Relaxed crystal structures

BaPbSn2O6 (R3), relaxed in r2SCAN+rVV10:
{"group": "R3", "cell": {"a": 5.795, "c": 14.189}, "sites": [["Ba", "3a", 0, 0, 0.257], ["Pb", "3a", 0, 0, 0.773], ["Sn", "3a", 0, 0, 0.0072], ["Sn", "3a", 0, 0, 0.5055], ["O", "9b", 0.5324, 0.0129, 0.2484], ["O", "9b", 0.4617, 0.0011, 0.7542]]}

NaPbSnSbO6 (R3), relaxed in r2SCAN+rVV10:
{"group": "R3", "cell": {"a": 5.623, "c": 13.691}, "sites": [["Na", "3a", 0, 0, 0.265], ["Pb", "3a", 0, 0, 0.7629], ["Sn", "3a", 0, 0, 0.0153], ["Sb", "3a", 0, 0, 0.5168], ["O", "9b", 0.5668, -0.0107, 0.2672], ["O", "9b", 0.4463, 0.0058, 0.7683]]}

Li2PbTeO6 (R3), relaxed in r2SCAN+rVV10:
{"group": "R3", "cell": {"a": 5.186, "c": 13.897}, "sites": [["Li", "3a", 0, 0, 0.29], ["Li", "3a", 0, 0, 0.7806], ["Te", "3a", 0, 0, -0.0056], ["Pb", "3a", 0, 0, 0.5015], ["O", "9b", 0.0212, 0.3283, 0.0642], ["O", "9b", 0.6209, 0.9626, 0.573]]}

PbGe2O6 (P-31m), relaxed in r2SCAN+rVV10:
{"group": "P-31m", "cell": {"a": 4.939, "c": 4.557}, "sites": [["Pb", "1a", 0, 0, 0], ["Ge", "2d", "1/3", "2/3", 0.5], ["O", "6k", 0.3644, 0, 0.2747]]}

PbAlAsO6 (P312), relaxed in r2SCAN+rVV10:
{"group": "P312", "cell": {"a": 4.883, "c": 4.542}, "sites": [["Pb", "1a", 0, 0, 0], ["Al", "1d", "1/3", "2/3", 0.5], ["As", "1f", "2/3", "1/3", 0.5], ["O", "6l", 0.3703, 0.0074, 0.2781]]}
